Crystal record: Ca2SnPCl3 (P4/mmm)

Ca2SnPCl3 was modelled from Mg2SnPCl3 (P4/mmm; itself a randomly generated crystal) by replacing Mg by Ca.

How was it computed?
We optimised the atoms and lattice with plane-wave PBE in Quantum ESPRESSO, keeping the symmetry. For comparison we relaxed it with the machine-learned potential PET-MAD-S 1.6.

Computing times, on virtual CPUs of a shared server
Method | k-points | One run
PBE (Quantum ESPRESSO) | 7×7×7 | 2.9 min on 2 CPUs
PET-MAD-S 1.6 | n/a | under 1 s on 1 CPU
One run is the wall time to compute the 7-atom cell from scratch, at fixed geometry with those k-points, plus any analysis of its bands, orbitals and charges, which differs between methods.

The density of states is a broadened average over interpolated bands, and can be 20% or more from the value at the Fermi level itself. The formation energy's elemental references include orthorhombic P. A review of the runs doubts the density of states, as the k-mesh, or the interpolation on it, may be too coarse.

Where are the atoms?
The crystal is tetragonal (P4/mmm). Its primitive cell in JSON:
{"lattice_angstrom": [[5.7987, 0.0, 0.0], [0.0, 5.7987, 0.0], [0.0, 0.0, 5.7137]], "species": ["Ca", "Ca", "P", "Cl", "Cl", "Cl", "Sn"], "fractional": [[0.0, 0.5, 0.0], [0.5, 0.0, 0.0], [0.5, 0.5, 0.0], [0.0, 0.5, 0.5], [0.0, 0.0, 0.0], [0.5, 0.0, 0.5], [0.5, 0.5, 0.5]]}

What is known of its stability?
At 0 K, PET-MAD-S 1.6 finds it unstable, with imaginary vibration at the zone centre (down to 83i cm⁻¹).

What does the calculation predict?
Method | Formation energy (eV/atom) | Volume per atom (Å³) | Bulk modulus (GPa) | Density of states at E_F (states/eV per atom)
PBE | −1.557 | 27.45 | n/a | 0.12
PET-MAD-S 1.6 | −1.761 | 26.73 | 43 | n/a

It has no band gap in PBE.